Relaxed structures from a DFT study of interstitial H in a stack of amorphous HfO2 between TiN(001) electrodes

They can include metastable forms and reference structures, such as a clean host or a free molecule. Learned potentials proposed many of the starting structures, and made any amorphous part.

A periodic cell (HHf53N65O106Ti65), relaxed in r2SCAN:
290
Lattice="10.79 0 0 0 10.79 0 -0.3902 -0.1193 27.2244" pbc="T T T"
Ti 2.404 0.706 0.044
N 4.483 1.149 0.049
Ti 1.625 4.914 0.045
Ti 5.697 5.711 0.021
N 7.774 6.142 0.048
N 1.149 6.928 0.028
Ti 3.24 7.332 0.049
N 9.429 8.637 -0.001
N 0.325 0.3 0.058
Ti 6.543 1.667 0.068
N 8.63 1.98 0.065
Ti 10.695 2.296 0.082
Ti 8.164 4.058 0.056
Ti 9.858 6.544 0.073
Ti 7.323 8.131 0.059
Ti 0.751 9.026 0.101
Ti 4.875 9.873 0.074
Ti 9.075 10.761 0.111
N 2.405 0.724 2.129
Ti 4.479 1.141 2.124
N 6.545 1.571 2.137
N 10.71 2.377 2.117
Ti 2.006 2.788 2.093
N 4.061 3.222 2.087
Ti 6.125 3.628 2.09
N 8.206 4.055 2.134
Ti 10.301 4.465 2.076
N 1.581 4.865 2.101
Ti 3.626 5.297 2.077
N 5.708 5.71 2.085
Ti 7.786 6.133 2.134
N 9.864 6.535 2.148
Ti 1.153 6.933 2.143
N 3.23 7.361 2.111
Ti 5.312 7.789 2.123
N 7.37 8.21 2.115
Ti 9.444 8.601 2.078
Ti 2.819 9.439 2.055
N 4.882 9.862 2.136
Ti 6.944 10.303 2.068
Ti 0.33 0.315 2.159
Ti 8.626 1.98 2.151
N 0.742 9.022 2.155
N 9.04 10.698 2.151
N 4.47 1.148 4.249
Ti 10.702 2.379 4.212
N 1.99 2.795 4.22
Ti 4.056 3.223 4.211
N 6.134 3.64 4.216
Ti 8.215 4.065 4.248
N 10.37 4.405 4.154
Ti 1.591 4.869 4.202
N 3.64 5.292 4.222
Ti 5.689 5.712 4.214
N 7.716 6.175 4.181
N 1.149 6.949 4.234
Ti 3.227 7.383 4.22
N 5.302 7.792 4.213
Ti 7.385 8.225 4.235
N 9.453 8.606 4.25
Ti 0.734 9.04 4.247
N 2.816 9.446 4.239
Ti 4.886 9.859 4.241
N 6.961 10.279 4.238
N 0.324 0.311 4.267
Ti 2.405 0.713 4.259
Ti 6.552 1.548 4.255
N 8.624 1.977 4.253
Ti 9.861 6.519 4.28
Ti 9.037 10.684 4.274
H 9.061 5.288 5.304
Ti 1.964 2.803 6.346
N 4.044 3.216 6.329
Ti 6.113 3.617 6.333
Ti 10.271 4.482 6.322
N 5.73 5.709 6.303
Ti 7.821 6.107 6.333
Ti 1.151 6.963 6.317
N 3.234 7.375 6.314
Ti 5.324 7.792 6.303
N 7.396 8.192 6.343
Ti 0.325 0.33 6.377
N 2.385 0.75 6.364
Ti 4.452 1.168 6.393
N 6.541 1.548 6.355
Ti 8.616 1.95 6.361
N 10.688 2.399 6.381
N 8.151 3.959 6.401
N 1.558 4.88 6.366
Ti 3.652 5.269 6.382
N 9.927 6.623 6.44
Ti 9.478 8.637 6.401
N 0.744 9.043 6.358
Ti 2.809 9.471 6.42
N 4.89 9.867 6.351
Ti 6.962 10.265 6.394
N 9.037 10.689 6.391
Ti 3.248 7.349 8.294
Ti 2.334 0.79 8.427
Ti 6.553 1.525 8.41
Ti 4.047 3.293 8.402
N 6.118 3.619 8.388
Ti 8.188 3.964 8.403
N 10.291 4.463 8.426
Ti 5.705 5.734 8.36
Ti 9.979 6.511 8.448
N 1.177 6.979 8.426
N 5.318 7.791 8.407
Ti 7.384 8.227 8.399
Ti 0.732 9.017 8.408
Ti 4.94 9.797 8.398
N 8.58 1.954 8.532
Ti -0.115 2.451 8.531
N 1.953 2.827 8.456
Ti 1.534 4.88 8.497
N 3.639 5.333 8.533
N 7.813 6.099 8.478
N 2.835 9.426 8.545
Ti 9.028 10.701 8.478
N 0.32 0.341 8.569
N 4.445 1.174 8.55
N 9.502 8.608 8.576
N 6.962 10.236 8.584
O 5.734 5.754 10.418
O 10.39 2.295 10.512
O 8.188 4.042 10.455
O 7.636 8.132 10.48
O 0.758 9.232 10.528
O 2.439 0.582 10.63
O 6.533 1.295 10.586
O 4.066 3.345 10.598
O 1.673 5.18 10.58
Hf 7.687 5.974 10.626
O 9.833 6.48 10.596
O 4.797 10.049 10.644
Hf 4.44 1.418 10.707
Hf 3.768 5.341 10.722
Hf 2.842 9.259 10.665
O 9.004 10.644 10.699
O 3.425 7.386 11.13
Hf 0.306 0.581 11.208
Hf 8.318 2.211 11.244
Hf 9.722 8.493 11.159
Hf 6.778 9.875 11.257
Hf 0.546 5.578 12.175
O 5.711 8.465 12.533
O 8.336 9.002 12.638
O 7.227 3.031 12.748
O 7.646 6.118 12.682
O 1.283 1.371 12.798
O 4.168 1.636 12.778
O 9.586 1.557 12.808
O 4.221 5.411 12.808
O 10.504 7.408 12.767
O 2.634 9.272 12.828
O -0.109 9.921 12.797
O 6.973 0.256 12.948
O 10.006 4.319 12.972
O 1.883 3.998 13.064
Hf 3.976 7.487 13.269
O 1.874 6.599 13.528
Hf 2.789 0.434 13.744
Hf 3.793 3.597 13.698
Hf 7.189 7.774 13.81
Hf 8.961 10.651 13.805
Hf 7.784 4.476 13.87
Hf 0.389 2.855 13.965
Hf 0.83 8.462 14.127
O 5.471 7.171 14.683
O 4.428 10.286 14.725
Hf 6.098 0.725 14.774
O 2.449 2.191 14.84
O 7.376 9.4 15.014
O 5.007 2.351 15.14
O 6.25 4.7 15.086
O 8.045 1.177 15.165
O 2.939 7.893 15.175
O 1.747 10.149 15.174
O 9.934 9.571 15.308
O 8.956 3.864 15.379
O 0.582 4.622 15.439
O 8.172 6.54 15.361
O -0.089 1.537 15.495
O 3.442 4.523 15.485
Hf 2.044 5.98 15.609
O 0.289 7.157 15.786
Hf 9.748 5.51 16.408
Hf 6.206 6.201 16.389
Hf 3.762 9.407 16.45
Hf 3.541 2.609 16.609
Hf 0.407 10.622 16.649
O 6.202 -0.037 16.734
Hf 9.032 2.285 16.652
Hf 8.016 9.617 16.937
O 3.291 0.662 17.076
O 4.794 7.757 17.121
O 9.334 0.412 17.409
O 7.359 2.412 17.672
O 10.196 3.63 17.705
O 7.681 5.262 17.699
O 2.101 6.369 17.68
O 1.979 9.29 17.71
O 5.019 5.194 17.807
O 7.261 7.869 17.844
O 4.938 2.513 18.042
O 2.37 3.596 17.989
O 10.132 9.097 17.985
O 1.022 1.091 18.124
O 10.059 6.407 18.273
Hf 0.8 7.743 18.532
O 4.49 9.875 18.486
Hf 5.954 0.822 18.675
Hf 6.399 3.85 18.688
O 7.568 10.407 18.852
Hf 3.292 5.227 18.951
Hf 2.677 0.104 19.057
Hf 0.685 2.88 19.123
Hf 5.387 8.093 19.056
Hf 8.317 6.515 19.408
Hf 9.522 10.381 19.595
O 9.743 1.597 19.793
O 3.8 7.046 19.934
O 6.83 2.117 20.077
O 6.385 6.628 20.09
O 0.709 10.036 20.104
O 4.438 1.005 20.195
O 4.698 4.218 20.229
O 7.627 4.541 20.235
O 8.651 8.478 20.191
O 1.957 1.633 20.421
O 2.069 4.362 20.405
O 1.153 7.087 20.396
O 10.345 3.821 20.552
O 5.958 9.34 20.61
O 3.058 9.643 20.762
Hf 8.538 2.804 20.869
O 9.368 6.251 21.197
Hf 3.437 2.846 21.488
Hf 0.447 5.358 21.508
Hf 5.75 5.371 21.682
Hf 1.507 -0.02 21.837
Hf 2.788 7.639 21.77
Hf 7.657 9.063 21.845
Hf 4.719 10.441 21.812
O 9.065 10.618 21.788
O 3.295 0.959 22.557
O 6.656 7.238 22.645
O 4.976 3.503 22.697
O 4.168 6.17 22.662
O 8.419 2.367 22.778
O 1.718 6.235 22.831
O 4.274 8.667 22.779
O 2.219 3.545 22.948
O 1.711 9.113 22.922
O 0.54 1.209 23.047
O 7.092 4.779 23.011
O 6.442 10.379 22.956
O 10.079 4.803 23.115
Hf 8.549 6.198 23.067
O 8.995 8.205 23.106
Hf 9.435 0.989 23.593
Hf 2.957 5.232 24.305
Hf 5.172 7.556 24.304
Hf 5.936 3.592 24.603
Hf 1.727 2.383 24.666
O 5.125 5.554 24.984
O 3.086 7.255 24.985
Hf 2.325 9.273 24.972
O 8.567 10.517 24.958
O 6.115 1.614 25.07
O 10.353 2.298 25.058
O 3.615 3.304 25.092
Hf 9.844 4.312 25.105
O 1.197 4.555 25.148
O 9.254 6.385 25.056
O 6.943 8.28 25.116
Hf 9.209 8.47 25.122
O 4.546 9.541 25.126
Hf 6.397 10.447 25.068
O 2.131 0.501 25.163
O 7.861 3.887 25.239
O 0.341 8.929 25.216
N 1.61 2.632 27.064
N 5.732 3.558 27.06
N 2.433 9.293 27.134
Ti 3.684 3.087 27.206
N 9.906 4.328 27.205
N 3.245 5.179 27.168
N 4.921 7.654 27.192
N 6.568 10.207 27.18

A periodic cell (HHf53N65O106Ti65), relaxed in r2SCAN:
290
Lattice="10.79 0 0 0 10.79 0 -0.3902 -0.1193 27.2244" pbc="T T T"
Ti 2.405 0.712 0.045
Ti 1.626 4.914 0.03
Ti 5.704 5.716 0.025
N 1.157 6.939 0.023
Ti 3.245 7.335 0.046
N 0.328 0.306 0.057
N 4.486 1.151 0.052
Ti 6.544 1.667 0.07
N 8.633 1.985 0.074
Ti 10.7 2.302 0.079
Ti 8.167 4.061 0.052
N 7.776 6.144 0.05
Ti 9.858 6.549 0.056
Ti 7.324 8.132 0.065
Ti 0.755 9.039 0.098
Ti 4.875 9.873 0.075
Ti 9.075 10.777 0.118
Ti 10.338 4.528 1.943
N 2.404 0.727 2.132
Ti 4.477 1.138 2.126
N 6.55 1.575 2.142
N 10.711 2.398 2.138
Ti 1.99 2.794 2.104
N 4.055 3.222 2.085
Ti 6.126 3.627 2.077
N 8.211 4.067 2.141
N 1.587 4.873 2.101
Ti 3.615 5.3 2.075
N 5.709 5.71 2.09
Ti 7.796 6.122 2.145
N 9.868 6.548 2.135
Ti 1.154 6.932 2.138
N 3.232 7.363 2.11
Ti 5.318 7.792 2.128
N 7.375 8.205 2.123
Ti 9.446 8.597 2.079
Ti 2.822 9.435 2.055
N 4.885 9.861 2.139
Ti 6.947 10.308 2.07
Ti 0.33 0.327 2.151
Ti 8.635 2.004 2.169
N 0.743 9.025 2.152
N 9.043 10.703 2.152
H 9.829 3.802 3.631
N 1.991 2.793 4.232
Ti 4.069 3.221 4.22
N 6.091 3.629 4.22
Ti 1.632 4.873 4.213
N 3.639 5.293 4.225
Ti 5.678 5.721 4.227
N 7.781 6.13 4.244
N 1.149 6.949 4.228
Ti 3.221 7.38 4.224
N 5.3 7.791 4.22
Ti 7.376 8.211 4.244
N 9.448 8.617 4.247
Ti 0.739 9.054 4.246
N 2.822 9.44 4.242
Ti 4.889 9.853 4.246
N 6.958 10.272 4.242
N 0.334 0.279 4.276
Ti 2.417 0.709 4.266
N 4.471 1.139 4.253
Ti 6.545 1.532 4.263
N 8.624 1.977 4.265
Ti -0.034 2.243 4.282
Ti 8.036 4.055 4.283
N 10.303 4.49 4.251
Ti 9.859 6.596 4.27
Ti 9.027 10.669 4.277
N 4.041 3.212 6.341
Ti 6.12 3.609 6.35
N 5.709 5.704 6.316
Ti 1.129 6.942 6.311
N 3.225 7.364 6.319
Ti 5.324 7.796 6.31
Ti 0.324 0.319 6.405
N 2.384 0.738 6.374
Ti 4.449 1.157 6.403
N 6.543 1.548 6.359
Ti 8.613 1.979 6.352
N 10.688 2.377 6.4
Ti 1.956 2.792 6.357
N 8.194 4.038 6.351
Ti 10.293 4.46 6.384
N 1.56 4.869 6.37
Ti 3.635 5.266 6.389
Ti 7.798 6.11 6.352
N 9.869 6.525 6.363
N 7.391 8.195 6.35
Ti 9.47 8.591 6.4
N 0.735 9.026 6.361
Ti 2.808 9.454 6.425
N 4.887 9.861 6.358
Ti 6.958 10.265 6.403
N 9.036 10.679 6.401
Ti 3.228 7.337 8.295
Ti 2.332 0.78 8.436
Ti 6.559 1.527 8.413
Ti 4.052 3.288 8.411
N 6.118 3.617 8.396
Ti 8.189 3.966 8.397
Ti 5.707 5.732 8.369
Ti 9.958 6.496 8.429
N 1.165 6.964 8.42
N 5.31 7.787 8.411
Ti 7.39 8.218 8.406
Ti 0.718 8.995 8.411
Ti 4.939 9.79 8.406
N 8.578 1.948 8.528
Ti -0.123 2.436 8.533
N 1.956 2.817 8.464
N 10.283 4.453 8.459
Ti 1.527 4.872 8.508
N 3.637 5.327 8.541
N 7.803 6.098 8.486
N 2.83 9.414 8.547
Ti 9.025 10.69 8.478
N 0.317 0.324 8.582
N 4.446 1.167 8.555
N 9.491 8.598 8.57
N 6.958 10.23 8.588
O 5.733 5.748 10.422
O 10.382 2.282 10.521
O 8.177 4.028 10.457
O 7.635 8.124 10.486
O 0.755 9.21 10.531
O 2.438 0.57 10.634
O 6.53 1.287 10.588
O 4.065 3.338 10.606
O 1.674 5.179 10.585
Hf 7.693 5.96 10.63
O 9.832 6.473 10.6
O 4.795 10.039 10.645
Hf 4.439 1.409 10.711
Hf 3.767 5.335 10.731
Hf 2.839 9.247 10.668
O 9 10.633 10.702
O 3.424 7.378 11.14
Hf 0.302 0.569 11.206
Hf 9.719 8.48 11.166
Hf 8.314 2.203 11.25
Hf 6.778 9.868 11.26
Hf 0.54 5.572 12.177
O 5.709 8.46 12.538
O 8.333 8.995 12.643
O 7.64 6.11 12.686
O 1.28 1.363 12.797
O 4.167 1.627 12.781
O 9.583 1.551 12.818
O 7.222 3.023 12.756
O 4.221 5.405 12.815
O 10.495 7.398 12.778
O 2.631 9.266 12.83
O -0.11 9.911 12.801
O 6.972 0.251 12.95
O 10.002 4.311 12.972
O 1.88 3.992 13.065
Hf 3.975 7.484 13.274
O 1.871 6.595 13.53
Hf 2.785 0.428 13.744
Hf 3.788 3.589 13.698
Hf 7.188 7.767 13.812
Hf 8.959 10.644 13.808
Hf 7.779 4.469 13.874
Hf 0.385 2.845 13.961
Hf 0.829 8.457 14.13
O 5.47 7.166 14.687
O 4.426 10.282 14.725
Hf 6.095 0.722 14.773
O 2.446 2.185 14.84
O 7.372 9.393 15.017
O 5.005 2.348 15.14
O 6.251 4.695 15.095
O 8.043 1.165 15.174
O 2.94 7.888 15.177
O 1.745 10.143 15.175
O 9.93 9.569 15.315
O 8.954 3.858 15.381
O 0.579 4.621 15.436
O 8.174 6.537 15.363
O -0.09 1.534 15.497
O 3.44 4.516 15.485
Hf 2.043 5.975 15.607
O 0.292 7.158 15.795
Hf 9.746 5.505 16.409
Hf 6.208 6.201 16.392
Hf 3.763 9.405 16.452
Hf 3.54 2.606 16.609
O 6.196 -0.041 16.735
Hf 9.033 2.282 16.654
Hf 0.408 10.62 16.651
Hf 8.017 9.618 16.935
O 3.292 0.659 17.076
O 4.796 7.757 17.124
O 9.337 0.41 17.416
O 7.358 2.409 17.672
O 10.197 3.629 17.704
O 7.683 5.261 17.7
O 2.107 6.366 17.678
O 1.98 9.289 17.712
O 5.021 5.194 17.808
O 7.263 7.869 17.845
O 4.937 2.513 18.042
O 2.371 3.596 17.989
O 10.133 9.095 17.987
O 1.024 1.092 18.123
O 10.06 6.402 18.273
Hf 0.801 7.739 18.523
O 4.49 9.876 18.489
Hf 5.954 0.822 18.674
Hf 6.4 3.849 18.687
Hf 3.293 5.227 18.949
O 7.567 10.407 18.85
Hf 2.678 0.104 19.057
Hf 0.686 2.88 19.122
Hf 5.391 8.096 19.056
Hf 8.318 6.518 19.405
Hf 9.524 10.382 19.594
O 9.744 1.6 19.793
O 3.803 7.046 19.933
O 6.832 2.119 20.077
O 6.387 6.63 20.09
O 0.71 10.042 20.105
O 4.439 1.008 20.197
O 4.7 4.218 20.228
O 7.628 4.543 20.233
O 8.649 8.483 20.191
O 1.96 1.635 20.42
O 2.071 4.364 20.403
O 1.157 7.091 20.39
O 10.346 3.825 20.548
O 5.957 9.342 20.613
O 3.059 9.645 20.762
Hf 8.54 2.807 20.869
O 9.371 6.259 21.191
Hf 3.442 2.845 21.482
Hf 0.45 5.363 21.5
Hf 5.753 5.372 21.679
Hf 1.509 -0.019 21.836
Hf 2.792 7.641 21.767
Hf 7.657 9.069 21.844
Hf 4.72 10.444 21.815
O 9.066 10.623 21.787
O 3.296 0.961 22.558
O 6.659 7.244 22.644
O 4.981 3.505 22.695
O 4.173 6.173 22.66
O 8.425 2.372 22.779
O 1.722 6.237 22.825
O 4.274 8.671 22.782
O 2.226 3.545 22.943
O 1.712 9.114 22.921
O 0.543 1.213 23.044
O 7.098 4.783 23.005
O 6.442 10.384 22.958
O 10.082 4.809 23.104
Hf 8.552 6.204 23.06
O 8.999 8.212 23.103
Hf 9.439 0.99 23.591
Hf 2.962 5.234 24.299
Hf 5.176 7.557 24.303
Hf 5.935 3.593 24.6
Hf 1.73 2.384 24.657
O 5.131 5.557 24.984
O 9.256 6.392 25.048
O 3.088 7.257 24.984
Hf 2.328 9.276 24.969
O 8.569 10.521 24.958
O 6.117 1.616 25.072
O 10.358 2.294 25.056
O 3.618 3.305 25.091
Hf 9.842 4.31 25.091
O 1.202 4.555 25.136
O 6.945 8.282 25.119
Hf 9.21 8.475 25.119
O 4.549 9.543 25.128
Hf 6.401 10.449 25.071
O 2.133 0.504 25.163
O 7.855 3.887 25.233
O 0.341 8.938 25.214
N 1.614 2.638 27.066
N 5.731 3.558 27.065
N 2.437 9.298 27.133
Ti 3.685 3.093 27.206
N 9.908 4.335 27.169
N 3.253 5.182 27.169
N 4.923 7.657 27.196
N 9.039 8.528 27.221
N 6.569 10.21 27.184

A periodic cell (HHf53N65O106Ti65), relaxed in r2SCAN:
290
Lattice="10.79 0 0 0 10.79 0 -0.3902 -0.1193 27.2244" pbc="T T T"
Ti 2.4 0.714 0.05
Ti 8.16 4.057 0.041
Ti 1.616 4.911 0.044
Ti 5.693 5.714 0.024
N 7.768 6.144 0.045
N 1.15 6.935 0.032
N 0.324 0.304 0.061
N 4.477 1.151 0.054
Ti 6.532 1.663 0.067
N 8.624 1.981 0.064
Ti 10.695 2.302 0.08
Ti 9.855 6.547 0.056
Ti 3.238 7.332 0.05
Ti 7.319 8.133 0.062
Ti 0.749 9.036 0.101
Ti 4.872 9.872 0.076
Ti 9.068 10.774 0.115
Ti 10.239 4.511 1.945
N 2.396 0.733 2.137
Ti 4.468 1.141 2.127
N 6.544 1.571 2.137
N 10.689 2.394 2.141
Ti 1.983 2.803 2.119
N 4.053 3.225 2.09
Ti 6.13 3.628 2.085
N 8.191 4.057 2.122
N 1.563 4.875 2.123
Ti 3.623 5.3 2.073
N 5.711 5.71 2.089
Ti 7.791 6.131 2.139
N 9.86 6.547 2.135
Ti 1.153 6.923 2.146
N 3.23 7.364 2.113
Ti 5.317 7.79 2.129
N 7.373 8.205 2.121
Ti 9.445 8.594 2.077
Ti 2.819 9.44 2.058
N 4.882 9.862 2.139
Ti 6.941 10.302 2.069
N 9.039 10.695 2.149
Ti 0.327 0.328 2.153
Ti 8.631 1.988 2.154
N 0.741 9.024 2.154
H 0.164 4.007 3.642
N 1.974 2.81 4.242
Ti 4.073 3.215 4.218
N 6.126 3.629 4.215
Ti 8.153 4.033 4.235
N 3.678 5.304 4.232
Ti 5.692 5.71 4.224
N 7.8 6.121 4.237
N 1.164 6.963 4.237
Ti 3.236 7.397 4.227
N 5.314 7.793 4.221
Ti 7.385 8.211 4.243
N 9.454 8.614 4.247
Ti 0.745 9.053 4.248
N 2.824 9.45 4.243
Ti 4.889 9.859 4.247
N 6.957 10.269 4.242
N 0.329 0.277 4.277
Ti 2.414 0.719 4.269
N 4.472 1.143 4.253
Ti 6.553 1.539 4.26
N 8.614 1.957 4.258
Ti 10.68 2.225 4.288
N 10.255 4.48 4.253
Ti 1.73 4.938 4.268
Ti 9.871 6.595 4.27
Ti 9.025 10.662 4.276
Ti 1.962 2.797 6.347
N 4.057 3.217 6.34
Ti 6.144 3.615 6.335
N 8.216 4.034 6.338
N 5.733 5.706 6.314
Ti 7.818 6.108 6.346
Ti 1.139 6.952 6.319
N 3.241 7.372 6.325
Ti 5.34 7.798 6.311
N 7.401 8.194 6.348
Ti 0.328 0.321 6.407
N 2.389 0.744 6.374
Ti 4.455 1.164 6.403
N 6.549 1.548 6.358
Ti 8.616 1.974 6.363
N 10.69 2.377 6.401
Ti 10.301 4.46 6.384
N 1.579 4.881 6.382
Ti 3.663 5.271 6.402
N 9.885 6.528 6.363
Ti 9.473 8.592 6.401
N 0.742 9.031 6.365
Ti 2.818 9.461 6.428
N 4.895 9.864 6.358
Ti 6.964 10.262 6.402
N 9.04 10.676 6.402
Ti 3.244 7.342 8.301
Ti 2.338 0.787 8.436
Ti 6.569 1.532 8.411
Ti 4.065 3.291 8.411
N 6.131 3.62 8.387
Ti 8.203 3.97 8.396
Ti 5.72 5.73 8.368
Ti 9.967 6.497 8.432
N 1.176 6.969 8.427
N 5.321 7.79 8.411
Ti 7.398 8.219 8.405
Ti 0.728 8.997 8.413
Ti 4.946 9.793 8.407
N 8.587 1.95 8.532
Ti -0.117 2.438 8.533
N 1.965 2.819 8.461
N 10.296 4.456 8.459
Ti 1.541 4.875 8.505
N 3.651 5.33 8.545
N 7.815 6.098 8.484
N 2.838 9.419 8.549
Ti 9.032 10.692 8.481
N 0.324 0.326 8.584
N 4.454 1.17 8.555
N 9.5 8.599 8.571
N 6.966 10.232 8.586
O 5.744 5.748 10.421
O 10.39 2.284 10.522
O 8.188 4.03 10.454
O 7.643 8.126 10.486
O 0.763 9.213 10.532
O 2.445 0.573 10.635
O 6.538 1.29 10.587
O 4.077 3.34 10.604
O 1.686 5.18 10.587
Hf 7.703 5.961 10.63
O 9.841 6.474 10.6
O 4.803 10.042 10.646
Hf 4.447 1.411 10.711
Hf 3.778 5.336 10.732
Hf 2.846 9.25 10.669
O 9.007 10.634 10.703
O 3.434 7.381 11.137
Hf 0.309 0.572 11.207
Hf 8.322 2.206 11.249
Hf 9.726 8.482 11.167
Hf 6.785 9.869 11.26
Hf 0.549 5.573 12.176
O 5.715 8.461 12.537
O 8.339 8.996 12.644
O 7.647 6.112 12.685
O 1.285 1.365 12.798
O 4.172 1.629 12.782
O 9.588 1.553 12.818
O 7.228 3.027 12.753
O 4.228 5.407 12.816
O 10.502 7.399 12.777
O 2.637 9.267 12.83
O -0.105 9.913 12.801
O 6.977 0.252 12.95
O 10.009 4.313 12.972
O 1.887 3.993 13.066
Hf 3.981 7.486 13.274
O 1.878 6.596 13.529
Hf 2.79 0.43 13.745
Hf 3.795 3.591 13.7
Hf 7.193 7.768 13.813
Hf 8.964 10.647 13.808
Hf 7.783 4.471 13.873
Hf 0.39 2.848 13.962
Hf 0.834 8.458 14.13
O 5.474 7.169 14.687
O 4.43 10.282 14.725
Hf 6.099 0.722 14.773
O 2.451 2.186 14.841
O 7.375 9.396 15.016
O 5.009 2.348 15.143
O 6.252 4.697 15.091
O 8.046 1.168 15.172
O 2.942 7.89 15.178
O 1.749 10.145 15.175
O 9.933 9.569 15.314
O 8.957 3.86 15.38
O 0.583 4.62 15.438
O 8.176 6.538 15.364
O -0.088 1.534 15.497
O 3.444 4.518 15.487
Hf 2.046 5.976 15.608
O 0.294 7.157 15.792
Hf 9.749 5.506 16.409
Hf 6.209 6.2 16.392
Hf 3.764 9.405 16.452
Hf 3.542 2.607 16.61
O 6.199 -0.04 16.735
Hf 9.034 2.282 16.653
Hf 0.409 10.62 16.651
Hf 8.018 9.617 16.936
O 3.292 0.66 17.077
O 4.795 7.756 17.124
O 9.337 0.411 17.414
O 7.36 2.409 17.672
O 10.198 3.629 17.704
O 7.684 5.261 17.698
O 2.106 6.367 17.68
O 1.981 9.289 17.712
O 5.021 5.193 17.808
O 7.263 7.868 17.844
O 4.939 2.512 18.043
O 2.372 3.595 17.99
O 10.133 9.094 17.987
O 1.024 1.091 18.124
O 10.061 6.403 18.273
Hf 0.802 7.741 18.527
O 4.491 9.875 18.488
Hf 5.954 0.821 18.675
Hf 6.401 3.849 18.687
Hf 3.293 5.227 18.95
O 7.568 10.406 18.851
Hf 2.678 0.103 19.057
Hf 0.686 2.879 19.122
Hf 5.39 8.094 19.056
Hf 8.318 6.516 19.404
Hf 9.523 10.381 19.594
O 9.744 1.598 19.794
O 3.804 7.045 19.936
O 6.831 2.118 20.078
O 6.387 6.629 20.09
O 0.709 10.038 20.104
O 4.438 1.007 20.197
O 4.699 4.217 20.228
O 7.631 4.543 20.23
O 8.648 8.481 20.19
O 1.958 1.633 20.421
O 2.071 4.363 20.404
O 1.156 7.089 20.392
O 10.347 3.823 20.549
O 5.955 9.342 20.612
O 3.058 9.643 20.762
Hf 8.54 2.807 20.869
O 9.371 6.257 21.191
Hf 3.438 2.845 21.483
Hf 0.448 5.36 21.502
Hf 5.748 5.374 21.678
Hf 1.507 -0.021 21.835
Hf 2.789 7.64 21.77
Hf 7.655 9.066 21.843
Hf 4.718 10.443 21.814
O 9.066 10.62 21.787
O 3.293 0.96 22.558
O 6.655 7.242 22.643
O 4.974 3.504 22.696
O 4.167 6.172 22.663
O 8.422 2.368 22.778
O 1.717 6.236 22.829
O 4.273 8.669 22.781
O 2.219 3.544 22.942
O 1.711 9.114 22.923
O 0.541 1.212 23.044
O 7.093 4.781 22.999
O 6.441 10.383 22.956
O 10.077 4.805 23.103
Hf 8.548 6.2 23.059
O 8.995 8.208 23.103
Hf 9.436 0.987 23.591
Hf 2.954 5.234 24.305
Hf 5.171 7.556 24.304
Hf 5.926 3.59 24.6
Hf 1.724 2.384 24.655
O 5.124 5.554 24.985
O 9.253 6.389 25.047
O 3.082 7.257 24.987
Hf 2.324 9.277 24.973
O 8.565 10.518 24.957
O 6.107 1.613 25.071
O 10.353 2.292 25.056
O 3.608 3.304 25.094
Hf 9.838 4.308 25.091
O 1.195 4.552 25.141
O 6.94 8.28 25.117
Hf 9.207 8.472 25.118
O 4.543 9.542 25.128
Hf 6.396 10.447 25.068
O 2.127 0.506 25.167
O 7.849 3.884 25.226
O 0.338 8.934 25.216
N 1.603 2.639 27.078
N 5.72 3.556 27.064
N 2.431 9.298 27.137
Ti 3.67 3.095 27.211
N 9.895 4.331 27.17
N 3.241 5.181 27.168
N 4.917 7.656 27.196
N 9.035 8.525 27.22
N 6.563 10.209 27.182
